Relaxed structures from a DFT study of B substituting for Si at the coincidence interface of Si-terminated NiSi2(111) with Ti-terminated TiN(111)

They can include metastable forms and reference structures, such as a clean host or a free molecule. Learned potentials proposed many of the starting structures, and made any amorphous part.

A periodic cell (BN36Ni35Si69Ti48), relaxed in r2SCAN with the first 45 atoms held:
189
Lattice="9.52 3.2978 0 -7.616 6.5957 0 0 0 25.4853" pbc="T T T"
N 3.16 1.16 19.832
N 0.298 1.735 19.925
N 5.089 3.35 19.925
N -3.524 4.99 19.925
N -2.553 2.259 19.969
N 7.909 2.808 19.999
N 2.236 3.923 19.963
N -0.642 4.45 19.999
N -6.387 5.575 19.963
N 4.115 6.116 19.999
N 1.256 6.656 20.042
N -1.602 7.174 19.963
Ti 4.713 1.685 20.968
Ti 1.928 2.243 20.968
Ti -4.779 6.147 20.968
Ti -0.06 0.109 21.111
Ti 3.859 4.474 21.111
Ti -1.936 5.493 21.111
Ti -0.968 2.774 21.222
Ti -3.791 3.374 21.222
Ti 6.621 3.927 21.222
Ti 0.981 4.978 21.207
Ti 2.846 7.258 21.207
Ti -0.061 7.733 21.207
Si 1.123 2.339 23.24
Si 5.199 2.334 23.24
Si -4.46 5.403 23.24
Si 2.999 5.609 23.225
Si -0.523 5.67 23.225
Si 1.291 8.69 23.225
Si -2.553 2.259 23.274
Ni 3.16 1.16 23.7
Ni -0.689 1.115 23.899
Ni -2.493 4.446 23.899
Ni 5.044 4.515 23.899
Ni 1.221 4.475 24.158
Ni 3.162 7.718 24.158
Ni -0.617 7.777 24.158
Si -0.659 3.339 24.746
Si 3.171 3.349 24.654
Si 6.956 3.378 24.746
Si -6.358 6.672 24.654
Si -2.567 6.651 24.654
Si 5.086 6.657 24.746
Si 1.256 6.656 24.872
Si 3.159 1.16 0.655
Si -0.653 1.154 0.762
Si -2.546 4.457 0.761
Si 5.06 4.463 0.761
Si 1.254 4.464 0.912
Si -0.643 7.753 0.912
Si 3.153 7.752 0.912
Ni -0.675 3.335 1.609
Ni 3.194 3.332 1.561
Ni 6.961 3.393 1.611
Ni -2.592 6.638 1.562
Ni 5.096 6.645 1.609
Ni -6.356 6.699 1.563
Ni 1.255 6.656 1.718
Si 5.072 2.241 2.368
Si -2.553 2.259 2.432
Si 1.267 2.275 2.368
Si -0.673 5.548 2.385
Si 3.18 5.539 2.384
Si -4.476 5.558 2.368
Si 1.261 8.88 2.385
Si 3.187 3.341 3.914
Si -0.661 3.35 3.948
Si 6.968 3.371 3.949
Si -2.58 6.64 3.914
Si 5.076 6.648 3.947
Si -6.36 6.687 3.915
Si 1.255 6.655 3.998
Ni 5.088 2.23 4.705
Ni 1.268 2.293 4.705
Ni -4.493 5.549 4.705
Ni 3.17 5.54 4.715
Ni -0.667 5.555 4.716
Ni 1.264 8.87 4.716
Ni -2.553 2.259 4.787
Si -0.616 1.166 5.503
Si 3.159 1.158 5.497
Si 5.053 4.424 5.504
Si -2.575 4.482 5.504
Si 1.25 4.474 5.526
Si 3.148 7.741 5.526
Si -0.631 7.751 5.526
Si 5.06 2.228 7.067
Si -2.554 2.259 7.099
Si 1.282 2.272 7.068
Si 3.144 5.53 7.071
Si -4.482 5.574 7.067
Si -0.664 5.582 7.071
Si 1.285 8.854 7.071
Ni -0.597 1.14 7.806
Ni 3.159 1.159 7.785
Ni 5.019 4.421 7.807
Ni -2.561 4.513 7.808
Ni 1.241 4.484 7.861
Ni 3.143 7.729 7.861
Ni -0.619 7.754 7.861
Si -0.668 3.346 8.556
Si 6.966 3.38 8.556
Si 5.083 6.646 8.556
Si 1.254 6.656 8.711
Si 3.12 3.273 8.752
Si -6.27 6.665 8.752
Si -2.608 6.731 8.753
Si -0.605 1.129 10.129
Si 5.015 4.434 10.13
Si -2.549 4.51 10.13
Si 1.199 4.449 10.21
Si 3.192 7.711 10.21
Si -0.628 7.806 10.209
Ni -0.802 3.299 10.808
Ni 6.993 3.518 10.808
Ni 5.189 6.553 10.809
Ni 3.036 3.405 11.116
Ni -6.341 6.527 11.115
Ni -2.451 6.739 11.116
Ni 1.255 6.655 11.08
Si 0.931 2.225 11.685
Si 5.196 2.556 11.684
Si -4.268 5.293 11.684
Si -0.64 5.446 11.686
Si 3.25 5.621 11.688
Si 1.155 8.9 11.685
Si 3.159 1.159 11.787
B -2.553 2.26 11.789
Ti -0.96 2.845 13.64
Ti -3.857 3.348 13.64
Ti 6.675 3.884 13.641
Ti 0.968 5.041 13.725
Ti 2.798 7.216 13.727
Ti -0.001 7.713 13.724
Ti 0.021 0.07 13.828
Ti 3.782 4.422 13.829
Ti -1.943 5.584 13.828
Ti 4.734 1.669 13.896
Ti 1.931 2.271 13.895
Ti -4.805 6.138 13.895
N -1.284 1.179 14.867
N 6.361 2.256 14.936
N 0.609 3.385 14.937
N -2.252 3.899 14.867
N -5.11 4.435 14.937
N 5.396 4.998 14.867
N 1.557 0.64 15.024
N 3.509 2.807 15.025
N 2.535 5.574 14.959
N -0.322 6.089 14.958
N -3.206 6.628 15.024
N 1.552 8.306 14.958
Ti -2.553 2.26 16.1
Ti 3.159 1.16 16.221
Ti 0.275 1.724 16.177
Ti 7.907 2.813 16.155
Ti 5.089 3.375 16.178
Ti 2.208 3.924 16.194
Ti -0.647 4.446 16.155
Ti -3.504 4.976 16.177
Ti -6.375 5.55 16.194
Ti 4.12 6.115 16.156
Ti 1.255 6.656 16.188
Ti -1.588 7.198 16.193
N -0.039 0.058 17.449
N 4.771 1.717 17.448
N 1.871 2.277 17.447
N -0.982 2.812 17.446
N -3.816 3.344 17.446
N 6.66 3.921 17.446
N 3.804 4.481 17.449
N -1.903 5.537 17.449
N -4.78 6.081 17.448
N 0.937 5.017 17.46
N 2.834 7.201 17.46
N -0.006 7.751 17.46
Ti 1.554 0.607 18.684
Ti -1.287 1.159 18.733
Ti 6.364 2.26 18.731
Ti 3.483 2.827 18.684
Ti 0.605 3.384 18.731
Ti -2.232 3.905 18.733
Ti -5.106 4.43 18.731
Ti 5.382 5.012 18.733
Ti -3.174 6.642 18.684
Ti 2.521 5.566 18.763
Ti -0.321 6.106 18.764
Ti 1.567 8.297 18.764

A slab (BN36Ni35Si69Ti48, net moment 5.3 μB), relaxed in r2SCAN with the first 45 atoms held:
189
Lattice="9.52 3.2978 0 -7.616 6.5957 0 0 0 36.29" pbc="T T F"
N 3.157 1.159 12.534
N 0.295 1.735 12.628
N 5.086 3.35 12.628
N -3.527 4.989 12.628
N -2.555 2.259 12.672
N 7.907 2.807 12.701
N 2.234 3.922 12.666
N -0.645 4.449 12.701
N -6.39 5.574 12.666
N 4.113 6.116 12.701
N 1.253 6.656 12.745
N -1.605 7.173 12.666
Ti 4.711 1.685 13.67
Ti 1.925 2.243 13.67
Ti -4.781 6.147 13.67
Ti -0.062 0.108 13.814
Ti 3.856 4.473 13.814
Ti -1.939 5.492 13.814
Ti -0.971 2.774 13.925
Ti -3.793 3.373 13.925
Ti 6.619 3.927 13.925
Ti 0.979 4.978 13.91
Ti 2.844 7.257 13.91
Ti -0.063 7.733 13.91
Si 1.121 2.339 15.942
Si 5.196 2.333 15.942
Si -4.462 5.402 15.942
Si 2.997 5.608 15.928
Si -0.526 5.669 15.928
Si 1.288 8.69 15.928
Si -2.555 2.259 15.977
Ni 3.157 1.159 16.403
Ni -0.691 1.114 16.601
Ni -2.496 4.445 16.601
Ni 5.042 4.515 16.601
Ni 1.219 4.474 16.86
Ni 3.159 7.717 16.86
Ni -0.619 7.776 16.86
Si -0.662 3.339 17.449
Si 3.169 3.348 17.356
Si 6.954 3.377 17.449
Si -6.36 6.671 17.356
Si -2.569 6.651 17.356
Si 5.083 6.656 17.449
Si 1.253 6.656 17.575
B -3.503 5.002 5.119
Ti -0.013 0.068 6.505
Ti 4.743 1.691 6.485
Ti 1.877 2.252 6.502
Ti -0.988 2.823 6.486
Ti -3.817 3.384 6.478
Ti 6.638 3.914 6.505
Ti 3.803 4.46 6.504
Ti 0.929 5.019 6.508
Ti -1.946 5.544 6.476
Ti -4.752 6.083 6.472
Ti 2.859 7.21 6.49
Ti -0.011 7.746 6.507
N 3.475 2.807 7.644
N 1.555 0.619 7.654
N -1.292 1.161 7.654
N 6.329 2.253 7.651
N 0.617 3.361 7.65
N -2.237 3.907 7.678
N -5.093 4.459 7.673
N 5.375 4.995 7.667
N 2.527 5.563 7.653
N -0.316 6.108 7.666
N -3.188 6.65 7.667
N 1.57 8.304 7.653
Ti 3.144 1.161 8.861
Ti 0.289 1.721 8.88
Ti -2.562 2.25 8.897
Ti 7.915 2.805 8.887
Ti 5.063 3.346 8.88
Ti 2.209 3.914 8.876
Ti -0.64 4.465 8.895
Ti -3.509 5.003 8.903
Ti -6.375 5.568 8.883
Ti 4.112 6.098 8.896
Ti 1.265 6.66 8.9
Ti -1.588 7.196 8.884
N 4.753 1.704 10.135
N 1.879 2.269 10.136
N -4.783 6.098 10.14
N -0.039 0.055 10.157
N -0.974 2.81 10.166
N -3.822 3.355 10.172
N 6.645 3.907 10.168
N 3.795 4.475 10.158
N 0.946 5.014 10.171
N -1.901 5.544 10.162
N 2.836 7.211 10.169
N -0.012 7.747 10.17
Ti 1.559 0.602 11.381
Ti 6.358 2.26 11.44
Ti 3.475 2.822 11.382
Ti 0.604 3.381 11.439
Ti -2.234 3.909 11.45
Ti -5.107 4.434 11.438
Ti -3.178 6.649 11.38
Ti -1.286 1.156 11.45
Ti 5.375 5.01 11.451
Ti 2.514 5.564 11.474
Ti -0.324 6.108 11.473
Ti 1.567 8.294 11.474
Si 3.159 1.159 18.836
Si -0.652 1.153 18.947
Si -2.546 4.458 18.946
Si 5.057 4.464 18.947
Si 1.253 4.466 19.094
Si -0.641 7.751 19.095
Si 3.151 7.75 19.095
Ni 3.188 3.332 19.737
Ni -2.589 6.64 19.739
Ni -6.353 6.695 19.739
Ni -0.672 3.335 19.786
Ni 6.957 3.389 19.782
Ni 5.092 6.649 19.787
Ni 1.256 6.655 19.906
Si 5.066 2.243 20.54
Si 1.265 2.269 20.544
Si -4.471 5.561 20.545
Si -2.554 2.258 20.59
Si -0.674 5.544 20.561
Si 3.182 5.536 20.561
Si 1.259 8.884 20.556
Si -0.66 3.347 22.117
Si 3.176 3.34 22.086
Si 6.963 3.373 22.111
Si -2.569 6.647 22.087
Si -6.353 6.678 22.087
Si 5.078 6.654 22.118
Si 1.26 6.657 22.183
Ni 5.075 2.244 22.87
Ni -2.556 2.257 22.919
Ni 1.258 2.274 22.881
Ni -0.667 5.55 22.888
Ni 3.179 5.535 22.888
Ni -4.47 5.557 22.885
Ni 1.26 8.884 22.878
Si -0.644 1.174 23.684
Si 3.159 1.165 23.66
Si 5.07 4.439 23.685
Si -2.564 4.457 23.678
Si 1.254 4.462 23.681
Si -0.64 7.756 23.666
Si 3.152 7.75 23.661
Si -2.56 2.264 25.242
Si 1.253 2.266 25.228
Si 5.065 2.25 25.214
Si 3.166 5.547 25.235
Si -4.461 5.56 25.231
Si -0.654 5.559 25.236
Si 1.263 8.87 25.22
Ni -0.65 1.172 25.999
Ni 3.159 1.172 25.967
Ni 5.064 4.441 26
Ni -2.555 4.459 25.984
Ni 1.253 4.462 26.005
Ni -0.637 7.763 25.982
Ni 3.149 7.75 25.968
Si 3.156 3.342 26.807
Si -0.668 3.373 26.806
Si 6.971 3.36 26.794
Si -6.346 6.65 26.774
Si -2.568 6.655 26.773
Si 1.267 6.669 26.803
Si 5.057 6.67 26.776
Si 3.159 1.134 28.407
Si -0.654 1.166 28.364
Si 5.067 4.441 28.366
Si -2.576 4.477 28.416
Si 1.257 4.457 28.378
Si -0.635 7.764 28.356
Si 3.185 7.764 28.407
Ni 5.066 6.606 29.003
Ni -6.398 6.675 29.003
Ni -2.51 6.688 29
Ni -0.625 3.343 29.071
Ni 3.163 3.387 29.073
Ni 6.973 3.358 29.076
Ni 1.231 6.646 29.069
Si 1.271 2.233 29.776
Si 5.052 2.24 29.769
Si -2.566 2.282 29.767
Si -0.679 5.559 29.77
Si 3.17 5.582 29.774
Si 1.285 8.855 29.766

A slab (BN36Ni35Si69Ti48, net moment 7.3 μB), relaxed in r2SCAN with the first 45 atoms held:
189
Lattice="9.52 3.2978 0 -7.616 6.5957 0 0 0 36.29" pbc="T T F"
N 3.157 1.159 12.534
N 0.295 1.735 12.628
N 5.086 3.35 12.628
N -3.527 4.989 12.628
N -2.555 2.259 12.672
N 7.907 2.807 12.701
N 2.234 3.922 12.666
N -0.645 4.449 12.701
N -6.39 5.574 12.666
N 4.113 6.116 12.701
N 1.253 6.656 12.745
N -1.605 7.173 12.666
Ti 4.711 1.685 13.67
Ti 1.925 2.243 13.67
Ti -4.781 6.147 13.67
Ti -0.062 0.108 13.814
Ti 3.856 4.473 13.814
Ti -1.939 5.492 13.814
Ti -0.971 2.774 13.925
Ti -3.793 3.373 13.925
Ti 6.619 3.927 13.925
Ti 0.979 4.978 13.91
Ti 2.844 7.257 13.91
Ti -0.063 7.733 13.91
Si 1.121 2.339 15.942
Si 5.196 2.333 15.942
Si -4.462 5.402 15.942
Si 2.997 5.608 15.928
Si -0.526 5.669 15.928
Si 1.288 8.69 15.928
Si -2.555 2.259 15.977
Ni 3.157 1.159 16.403
Ni -0.691 1.114 16.601
Ni -2.496 4.445 16.601
Ni 5.042 4.515 16.601
Ni 1.219 4.474 16.86
Ni 3.159 7.717 16.86
Ni -0.619 7.776 16.86
Si -0.662 3.339 17.449
Si 3.169 3.348 17.356
Si 6.954 3.377 17.449
Si -6.36 6.671 17.356
Si -2.569 6.651 17.356
Si 5.083 6.656 17.449
Si 1.253 6.656 17.575
Ti -0.021 0.061 6.503
Ti 4.747 1.713 6.5
Ti 1.883 2.263 6.5
Ti -0.972 2.81 6.503
Ti -3.823 3.357 6.503
Ti 6.648 3.912 6.503
Ti 3.792 4.463 6.503
Ti 0.934 5.01 6.506
Ti -1.918 5.555 6.503
Ti -4.777 6.103 6.5
Ti 2.839 7.205 6.506
Ti -0.015 7.757 6.506
N 1.566 0.61 7.652
N -1.29 1.159 7.663
N 6.33 2.257 7.66
N 3.475 2.813 7.652
N 0.62 3.359 7.66
N -2.235 3.906 7.663
N -5.096 4.459 7.659
N 5.378 5.011 7.663
N 2.523 5.562 7.662
N -0.33 6.104 7.662
N -3.187 6.653 7.652
N 1.566 8.303 7.662
Ti 3.157 1.16 8.859
Ti 0.298 1.713 8.882
Ti -2.555 2.259 8.896
Ti 7.915 2.806 8.893
Ti 5.065 3.359 8.881
Ti 2.208 3.915 8.882
Ti -0.648 4.458 8.893
Ti -3.509 5.003 8.881
Ti -6.371 5.557 8.882
Ti 4.107 6.11 8.893
Ti 1.253 6.656 8.902
Ti -1.599 7.2 8.882
N 4.754 1.711 10.137
N 1.881 2.267 10.137
N -4.78 6.097 10.137
N -0.037 0.054 10.159
N -0.97 2.806 10.169
N -3.822 3.358 10.169
N 6.646 3.91 10.169
N 3.795 4.479 10.159
N 0.943 5.014 10.172
N -1.904 5.543 10.159
N 2.83 7.209 10.172
N -0.015 7.746 10.172
Ti 1.559 0.603 11.381
Ti 6.358 2.259 11.44
Ti 3.474 2.821 11.381
Ti 0.604 3.381 11.44
Ti -5.107 4.433 11.44
Ti -3.178 6.649 11.381
Ti -1.287 1.156 11.452
Ti -2.234 3.908 11.452
Ti 5.375 5.01 11.452
Ti 2.515 5.564 11.475
Ti -0.324 6.109 11.475
Ti 1.567 8.294 11.475
Si 3.158 1.159 18.836
Si -0.653 1.152 18.946
Si -2.546 4.458 18.946
Si 5.057 4.464 18.946
Si 1.252 4.465 19.095
Si -0.642 7.751 19.095
Si 3.151 7.75 19.095
Ni 3.187 3.332 19.737
Ni -2.591 6.642 19.741
Ni -6.356 6.693 19.741
Ni -0.673 3.334 19.786
Ni 6.957 3.389 19.785
Ni 5.093 6.648 19.789
Ni 1.254 6.655 19.905
Si 5.065 2.244 20.543
Si 1.264 2.268 20.544
Si -4.472 5.56 20.547
Si -2.554 2.257 20.594
Si -0.677 5.544 20.56
Si 3.181 5.537 20.56
Si 1.257 8.882 20.56
Si -0.659 3.346 22.116
Si 3.173 3.343 22.084
Si 6.961 3.373 22.114
Si -6.357 6.675 22.088
Si -2.573 6.65 22.088
Si 5.08 6.653 22.119
Si 1.256 6.655 22.181
Ni 5.069 2.249 22.881
Ni -2.552 2.257 22.929
Ni 1.258 2.271 22.883
Ni -0.673 5.549 22.889
Ni 3.179 5.537 22.889
Ni -4.472 5.556 22.89
Ni 1.255 8.877 22.888
Si -0.644 1.169 23.687
Si 3.156 1.163 23.666
Si 5.068 4.444 23.687
Si -2.567 4.456 23.684
Si 1.251 4.461 23.669
Si 3.149 7.749 23.666
Si -0.649 7.755 23.67
Si -2.551 2.256 25.245
Si 1.253 2.264 25.22
Si 5.062 2.26 25.218
Si 3.162 5.546 25.227
Si -4.463 5.556 25.226
Si -0.658 5.554 25.227
Si 1.25 8.86 25.225
Ni -0.644 1.159 26.013
Ni 3.157 1.166 25.991
Ni 5.066 4.449 26.014
Ni -2.557 4.456 26.008
Ni 1.25 4.459 25.995
Ni 3.148 7.747 25.991
Ni -0.652 7.757 25.997
Si -0.652 3.358 26.792
Si 3.155 3.358 26.79
Si 6.969 3.356 26.8
Si -6.359 6.652 26.768
Si -2.557 6.657 26.768
Si 1.248 6.655 26.788
Si 5.056 6.651 26.77
Si -0.626 1.137 28.387
Si 3.162 1.141 28.386
Si -2.57 4.457 28.395
Si 1.254 4.452 28.378
Si 5.069 4.474 28.387
Si -0.675 7.743 28.38
Si 3.167 7.757 28.386
Ni -6.287 6.61 29.033
Ni -2.622 6.61 29.033
Ni 5.056 6.729 29.035
Ni -0.644 3.337 29.068
Ni 3.167 3.366 29.066
Ni 6.969 3.352 29.085
Ni 1.235 6.654 29.066
B -4.459 5.551 29.228
Si 1.274 2.225 29.789
Si 5.053 2.224 29.793
Si -2.578 2.277 29.793
Si -0.685 5.55 29.786
Si 3.169 5.582 29.786
Si 1.288 8.857 29.79

A slab (BN36Ni35Si69Ti48, net moment 7.3 μB), relaxed in r2SCAN with the first 45 atoms held:
189
Lattice="9.52 3.2978 0 -7.616 6.5957 0 0 0 36.29" pbc="T T F"
N 3.157 1.159 12.534
N 0.295 1.735 12.628
N 5.086 3.35 12.628
N -3.527 4.989 12.628
N -2.555 2.259 12.672
N 7.907 2.807 12.701
N 2.234 3.922 12.666
N -0.645 4.449 12.701
N -6.39 5.574 12.666
N 4.113 6.116 12.701
N 1.253 6.656 12.745
N -1.605 7.173 12.666
Ti 4.711 1.685 13.67
Ti 1.925 2.243 13.67
Ti -4.781 6.147 13.67
Ti -0.062 0.108 13.814
Ti 3.856 4.473 13.814
Ti -1.939 5.492 13.814
Ti -0.971 2.774 13.925
Ti -3.793 3.373 13.925
Ti 6.619 3.927 13.925
Ti 0.979 4.978 13.91
Ti 2.844 7.257 13.91
Ti -0.063 7.733 13.91
Si 1.121 2.339 15.942
Si 5.196 2.333 15.942
Si -4.462 5.402 15.942
Si 2.997 5.608 15.928
Si -0.526 5.669 15.928
Si 1.288 8.69 15.928
Si -2.555 2.259 15.977
Ni 3.157 1.159 16.403
Ni -0.691 1.114 16.601
Ni -2.496 4.445 16.601
Ni 5.042 4.515 16.601
Ni 1.219 4.474 16.86
Ni 3.159 7.717 16.86
Ni -0.619 7.776 16.86
Si -0.662 3.339 17.449
Si 3.169 3.348 17.356
Si 6.954 3.377 17.449
Si -6.36 6.671 17.356
Si -2.569 6.651 17.356
Si 5.083 6.656 17.449
Si 1.253 6.656 17.575
Ti -0.021 0.061 6.503
Ti 4.747 1.713 6.5
Ti 1.883 2.263 6.5
Ti -0.972 2.81 6.503
Ti -3.823 3.357 6.503
Ti 6.648 3.912 6.503
Ti 3.792 4.463 6.503
Ti 0.934 5.01 6.506
Ti -1.918 5.555 6.503
Ti -4.777 6.103 6.5
Ti 2.839 7.205 6.506
Ti -0.015 7.757 6.506
N 1.566 0.61 7.652
N -1.29 1.159 7.663
N 6.33 2.257 7.66
N 3.475 2.813 7.652
N 0.62 3.359 7.66
N -2.235 3.906 7.663
N -5.096 4.459 7.66
N 5.378 5.011 7.663
N 2.523 5.562 7.662
N -0.33 6.104 7.662
N -3.187 6.653 7.652
N 1.566 8.303 7.662
Ti 3.157 1.16 8.859
Ti 0.298 1.713 8.882
Ti -2.555 2.259 8.896
Ti 7.915 2.806 8.893
Ti 5.065 3.359 8.882
Ti 2.208 3.915 8.882
Ti -0.648 4.457 8.893
Ti -3.509 5.003 8.881
Ti -6.371 5.557 8.882
Ti 4.107 6.11 8.893
Ti 1.253 6.656 8.902
Ti -1.599 7.2 8.882
N 4.754 1.711 10.138
N 1.881 2.267 10.137
N -4.78 6.097 10.137
N -0.037 0.053 10.159
N -0.97 2.806 10.169
N -3.822 3.358 10.169
N 6.646 3.91 10.169
N 3.795 4.479 10.159
N 0.943 5.014 10.172
N -1.904 5.543 10.159
N 2.83 7.209 10.172
N -0.015 7.746 10.172
Ti 1.559 0.603 11.381
Ti 6.358 2.259 11.441
Ti 3.474 2.821 11.381
Ti 0.604 3.381 11.44
Ti -5.107 4.433 11.44
Ti -3.178 6.649 11.381
Ti -1.287 1.156 11.452
Ti -2.234 3.908 11.452
Ti 5.375 5.01 11.452
Ti 2.515 5.564 11.475
Ti -0.323 6.109 11.475
Ti 1.567 8.294 11.475
Si 3.157 1.159 18.836
Si -0.653 1.152 18.946
Si -2.546 4.458 18.946
Si 5.057 4.463 18.947
Si 1.252 4.466 19.095
Si -0.642 7.753 19.095
Si 3.152 7.751 19.095
Ni 3.186 3.332 19.738
Ni -2.591 6.641 19.737
Ni -6.357 6.694 19.74
Ni -0.673 3.334 19.787
Ni 6.957 3.389 19.788
Ni 5.094 6.647 19.787
Ni 1.254 6.657 19.906
Si 5.064 2.243 20.542
Si 1.263 2.267 20.546
Si -4.473 5.56 20.542
Si -2.554 2.257 20.597
Si -0.677 5.544 20.558
Si 3.18 5.537 20.557
Si 1.257 8.883 20.563
Si -0.66 3.344 22.118
Si 3.171 3.342 22.085
Si 6.961 3.373 22.119
Si -2.573 6.649 22.084
Si -6.358 6.677 22.088
Si 5.081 6.652 22.117
Si 1.254 6.659 22.181
Ni 5.068 2.246 22.878
Ni -2.552 2.257 22.935
Ni 1.257 2.27 22.889
Ni -0.674 5.548 22.885
Ni 3.177 5.54 22.883
Ni -4.473 5.556 22.878
Ni 1.257 8.882 22.894
Si -0.644 1.171 23.704
Si 3.155 1.159 23.665
Si 5.066 4.442 23.682
Si -2.572 4.46 23.682
Si 1.25 4.462 23.665
Si -0.649 7.753 23.666
Si 3.152 7.752 23.665
Si 1.246 2.257 25.229
Si 5.064 2.257 25.217
Si -0.661 5.55 25.223
Si 3.162 5.549 25.217
Si -4.468 5.559 25.217
Si 1.253 8.871 25.234
Si -2.549 2.254 25.254
Ni -0.646 1.164 26.043
Ni 3.154 1.156 25.987
Ni 5.061 4.446 26.004
Ni -2.562 4.461 26.003
Ni 1.249 4.46 25.987
Ni -0.651 7.757 25.988
Ni 3.154 7.752 25.987
Si -0.654 3.326 26.79
Si 3.153 3.353 26.775
Si 7.001 3.376 26.793
Si -6.395 6.671 26.79
Si -2.558 6.658 26.776
Si 1.248 6.655 26.773
Si 5.057 6.652 26.776
B -0.645 1.149 28.393
Si 3.154 1.147 28.354
Si 5.062 4.446 28.361
Si -2.552 4.451 28.361
Si 1.249 4.451 28.352
Si 3.158 7.749 28.352
Si -0.654 7.756 28.354
Ni -0.649 3.303 29.024
Ni 7.007 3.38 29.027
Ni -6.405 6.668 29.024
Ni 3.146 3.342 29.054
Ni 5.068 6.646 29.055
Ni -2.555 6.652 29.058
Ni 1.249 6.66 29.053
Si -2.493 2.22 29.679
Si 1.188 2.212 29.677
Si 1.251 8.921 29.677
Si 5.08 2.269 29.762
Si -0.648 5.527 29.758
Si 3.154 5.55 29.769
Si -4.482 5.559 29.761
